Relaxed surfaces of ScTi5N4 (C2/m)

Miller indices refer to the conventional cell with roughly a = 10.2 Å, b = 3.1 Å, c = 8.2 Å, beta = 113.8°. A slab's termination, or an adsorbate's site, needn't be the most stable one. Unless it was free, the lattice is the bulk crystal's, which may come from another functional.

A (310) slab (20 N, 5 Sc and 25 Ti atoms), relaxed in r2SCAN:
50
Lattice="6.8733 0 0 2.4786 7.8686 0 0 0 23.94" pbc="T T F"
N 2.697 1.321 7.497
N 8.077 3.964 7.521
N 2.509 7.848 7.498
Sc 4.804 0.637 7.589
Ti 3.164 3.342 7.617
N 4.011 5.229 7.581
Ti 4.414 7.256 7.605
Ti 0.777 1.935 7.73
Ti 6.014 4.617 7.796
Ti 2.051 5.834 7.785
Ti 6.869 0.007 9.65
Ti 8.093 3.942 9.657
N 4.863 0.629 9.754
Sc 2.759 1.287 9.788
N 0.667 1.957 9.783
N 6.056 4.59 9.783
Ti 3.985 5.245 9.832
N 1.953 5.876 9.847
Ti 5.581 2.566 9.873
Ti 6.858 6.502 9.913
Ti 4.787 0.66 11.834
Ti 5.986 4.603 11.812
N 5.491 2.603 11.95
N 4.005 5.233 11.948
N 2.822 1.274 11.99
Sc 0.72 1.938 11.97
Ti 1.959 5.873 11.97
N 6.787 6.513 11.992
Ti 3.525 3.217 12.106
Ti 4.805 7.142 12.128
Ti 3.933 5.243 14.027
Ti 2.732 1.311 14.067
N 1.965 5.869 14.093
Ti 6.807 6.5 14.109
N 0.773 1.92 14.157
Sc 5.554 2.59 14.152
N 3.45 3.248 14.186
N 4.735 7.155 14.157
Ti 1.443 3.87 14.29
Ti 2.698 7.803 14.283
Ti 4.777 7.128 16.144
Ti 0.662 1.941 16.21
Ti 1.867 5.911 16.155
Ti 5.148 0.535 16.323
Ti 6.377 4.489 16.335
N 5.615 2.556 16.443
Sc 3.509 3.24 16.351
N 1.409 3.898 16.442
N 6.78 6.516 16.359
N 2.714 7.782 16.419

A (10-2) slab (20 N, 5 Sc and 25 Ti atoms), relaxed in r2SCAN:
50
Lattice="3.0658 0 0 0 18.6891 0 0 0 23.1605" pbc="T T F"
N 0 15.523 7.306
Ti 1.533 1.984 7.447
N 0 3.301 7.359
N 0 12.226 7.414
Ti 1.533 16.812 7.446
N 0 6.332 7.458
Sc 1.533 13.885 7.532
Ti 1.533 7.652 7.615
Ti 1.533 10.943 7.615
Ti 1.533 4.807 7.722
N 1.533 1.608 9.406
N 1.533 17.064 9.416
Sc 0 18.682 9.415
Ti 0 3.01 9.488
Ti 0 15.654 9.473
Ti 0 6.479 9.603
N 1.533 7.872 9.613
N 1.533 10.846 9.617
Ti 0 12.24 9.586
Ti 0 9.361 9.726
Ti 1.533 1.697 11.484
N 0 3.098 11.532
N 0 15.512 11.533
Ti 1.533 16.919 11.487
Sc 1.533 4.673 11.58
N 0 6.249 11.629
N 0 12.524 11.628
Ti 1.533 14.018 11.58
Ti 1.533 7.65 11.677
Ti 1.533 11.117 11.674
Ti 0 18.675 13.435
N 1.533 1.474 13.548
N 1.533 17.19 13.543
Ti 0 2.868 13.557
Ti 0 15.796 13.575
Ti 0 6.337 13.673
Sc 0 9.354 13.745
N 1.533 10.972 13.744
Ti 0 12.382 13.687
N 1.533 7.739 13.754
Ti 1.533 4.54 15.439
Ti 1.533 1.695 15.546
Ti 1.533 17.093 15.545
Sc 1.533 14.151 15.629
N 0 3.014 15.703
Ti 1.533 7.363 15.714
Ti 1.533 11.224 15.715
N 0 15.81 15.747
N 0 6.046 15.801
N 0 12.513 15.855

A (20-3) slab (16 N, 4 Sc and 20 Ti atoms), relaxed in r2SCAN with the first 16 atoms held:
40
Lattice="3.0658 0 0 -1.5329 14.1666 0 0 0 25.2743" pbc="T T F"
Ti 1.533 13.568 10.596
N 1.533 0.89 10.82
Ti 0 2.271 11.021
Ti 0 5.721 11.53
N 1.533 7.083 11.731
Sc 0 8.647 11.956
N 1.533 10.211 12.181
Ti 0 11.572 12.383
Ti 1.533 0.856 12.892
N 0 2.237 13.092
Ti 1.533 3.725 13.317
N 0 5.213 13.541
Ti 1.533 6.595 13.742
Ti 1.533 10.045 14.251
N 0 11.406 14.452
Sc 1.533 12.97 14.677
Ti 0 6.626 7.55
N 1.533 7.927 7.633
N 1.533 10.868 8.058
Ti 0 9.327 8.158
Ti 0 12.149 8.372
Ti 1.533 1.286 8.859
N 0 2.609 8.886
Sc 1.533 4.23 9.082
N 0 5.86 9.397
Ti 1.533 7.252 9.695
Ti 1.533 10.718 10.195
N 0 12.099 10.385
N 1.533 0.385 14.917
Ti 0 1.766 15.098
Ti 0 5.162 15.585
N 1.533 6.556 15.816
Ti 0 8.124 15.974
N 1.533 9.558 16.35
Ti 0 10.889 16.401
Ti 1.533 0.263 16.906
N 0 1.512 17.257
Sc 1.533 3.148 17.315
N 0 4.739 17.719
Ti 1.533 6.02 17.711
